Relaxed surfaces of Cu2GeSe3 (Cc)

Miller indices refer to the conventional cell with roughly a = 6.8 Å, b = 11.9 Å, c = 6.8 Å, beta = 108.5°. A slab's termination, or an adsorbate's site, needn't be the most stable one. Unless it was free, the lattice is the bulk crystal's, which may come from another functional.

A (001) slab (8 Cu, 4 Ge and 12 Se atoms), relaxed in RPBE with the first 16 atoms held:
24
Lattice="6.9555 0 0 3.4778 6.0541 0 0 0 24.9498" pbc="T T F"
Se 9.365 5.033 5.829
Se 2.429 0.999 5.86
Se 5.917 2.985 5.85
Ge 7.063 0.974 6.556
Cu 3.578 3.027 6.618
Cu 7.054 5.023 6.636
Se 7.001 1.033 9.145
Se 3.56 3.024 9.13
Se 7.098 5.023 9.154
Ge 4.771 5 9.886
Cu 4.648 1.012 10.01
Cu 8.224 3.011 9.995
Se 8.193 3.03 12.44
Se 4.776 1.031 12.464
Se 4.679 5.021 12.455
Ge 2.45 1.054 13.196
Cu 5.919 3.042 13.355
Cu 9.251 5.029 13.366
Se 2.377 1.013 15.704
Se 5.882 3.147 15.801
Se 9.258 5.083 15.816
Cu 6.958 1.062 16.003
Cu 3.533 3.08 16.004
Ge 7.018 5.072 16.99

A (001) slab with N added as an adsorbate (8 Cu, 4 Ge, 1 N and 12 Se atoms), relaxed in RPBE with the first 15 atoms held:
25
Lattice="6.9555 0 0 3.4778 6.0541 0 0 0 24.9498" pbc="T T F"
Ge 7.027 5.062 5.48
Cu 6.959 1.057 6.457
Cu 3.544 3.082 6.451
Se 2.381 1.014 6.745
Se 5.89 3.145 6.679
Se 9.263 5.078 6.662
Cu 5.903 3.043 9.145
Cu 9.282 5.042 9.13
Ge 2.45 1.054 9.253
Se 4.776 1.031 9.986
Se 8.193 3.03 10.01
Se 4.679 5.021 9.995
Cu 4.648 1.012 12.44
Cu 8.224 3.011 12.455
Ge 4.771 5 12.563
Se 7.015 1.012 13.302
Se 3.567 3.01 13.312
Se 7.098 5.018 13.292
Cu 3.234 3.281 15.703
Cu 7.032 5.458 15.687
Ge 7.042 1.021 15.972
Se 2.386 1.198 16.752
Se 5.436 3.852 16.809
Se 9.231 5.174 16.793
N 6.276 2.346 17.044

A (001) slab with N added as an adsorbate (8 Cu, 4 Ge, 1 N and 12 Se atoms), relaxed in RPBE with the first 16 atoms held:
25
Lattice="6.9555 0 0 3.4778 6.0541 0 0 0 24.9498" pbc="T T F"
Se 9.365 5.033 5.829
Se 2.429 0.999 5.86
Se 5.917 2.985 5.85
Ge 7.063 0.974 6.556
Cu 3.578 3.027 6.618
Cu 7.054 5.023 6.636
Se 7.001 1.033 9.145
Se 3.56 3.024 9.13
Se 7.098 5.023 9.154
Ge 4.771 5 9.886
Cu 4.648 1.012 10.01
Cu 8.224 3.011 9.995
Se 8.193 3.03 12.44
Se 4.776 1.031 12.464
Se 4.679 5.021 12.455
Ge 2.45 1.054 13.196
Cu 5.914 3.057 13.196
Cu 9.217 5.018 13.469
Se 5.497 2.935 15.55
Se 2.439 0.822 15.722
Se 9.491 5.279 15.915
Cu 3.18 3.04 16.063
Cu 7.131 1.33 16.321
N 6.857 3.26 16.783
Ge 7.348 5.007 17.292

A (001) slab with C added as an adsorbate (1 C, 8 Cu, 4 Ge and 12 Se atoms), relaxed in RPBE with the first 16 atoms held:
25
Lattice="6.9555 0 0 3.4778 6.0541 0 0 0 24.9498" pbc="T T F"
Se 9.365 5.033 5.829
Se 2.429 0.999 5.86
Se 5.917 2.985 5.85
Ge 7.063 0.974 6.556
Cu 3.578 3.027 6.618
Cu 7.054 5.023 6.636
Se 7.001 1.033 9.145
Se 3.56 3.024 9.13
Se 7.098 5.023 9.154
Ge 4.771 5 9.886
Cu 4.648 1.012 10.01
Cu 8.224 3.011 9.995
Se 8.193 3.03 12.44
Se 4.776 1.031 12.464
Se 4.679 5.021 12.455
Ge 2.45 1.054 13.196
Cu 5.928 3.057 13.32
Cu 9.075 5.041 13.716
Cu 6.715 1.026 15.512
C 9.425 5.336 15.594
Se 2.173 1.14 15.652
Se 5.437 3.133 15.745
Cu 3.014 3.472 15.667
Ge 6.093 5 17.226
Se 8.662 5.061 17.316

A (001) slab with C added as an adsorbate (1 C, 8 Cu, 4 Ge and 12 Se atoms), relaxed in RPBE with the first 15 atoms held:
25
Lattice="6.9555 0 0 3.4778 6.0541 0 0 0 24.9498" pbc="T T F"
Ge 7.027 5.062 5.48
Cu 6.959 1.057 6.457
Cu 3.544 3.082 6.451
Se 2.381 1.014 6.745
Se 5.89 3.145 6.679
Se 9.263 5.078 6.662
Cu 5.903 3.043 9.145
Cu 9.282 5.042 9.13
Ge 2.45 1.054 9.253
Se 4.776 1.031 9.986
Se 8.193 3.03 10.01
Se 4.679 5.021 9.995
Cu 4.648 1.012 12.44
Cu 8.224 3.011 12.455
Ge 4.771 5 12.563
Se 7.028 0.99 13.294
Se 7.102 5.021 13.293
Se 3.608 3.007 13.375
Cu 4.723 2.738 15.431
Cu 6.905 4.44 15.584
Ge 0.766 0.845 15.919
C 7.948 5.615 16.705
Se 9.676 5.034 16.904
Se 6.42 2.659 17.036
Se 3.648 1.105 17.138

A (001) slab with C added as an adsorbate (1 C, 8 Cu, 4 Ge and 12 Se atoms), relaxed in RPBE with the first 15 atoms held:
25
Lattice="6.9555 0 0 3.4778 6.0541 0 0 0 24.9498" pbc="T T F"
Ge 7.027 5.062 5.48
Cu 6.959 1.057 6.457
Cu 3.544 3.082 6.451
Se 2.381 1.014 6.745
Se 5.89 3.145 6.679
Se 9.263 5.078 6.662
Cu 5.903 3.043 9.145
Cu 9.282 5.042 9.13
Ge 2.45 1.054 9.253
Se 4.776 1.031 9.986
Se 8.193 3.03 10.01
Se 4.679 5.021 9.995
Cu 4.648 1.012 12.44
Cu 8.224 3.011 12.455
Ge 4.771 5 12.563
Se 6.979 1.068 13.178
Se 3.551 3.028 13.325
Se 7.051 4.999 13.476
Ge 6.594 0.761 15.579
Cu 4.163 3.611 15.575
Cu 6.746 4.355 15.872
C 3.064 5.045 16.33
Se 5.586 2.321 16.962
Se 4.873 5.729 17.015
Se 8.697 4.14 17.262
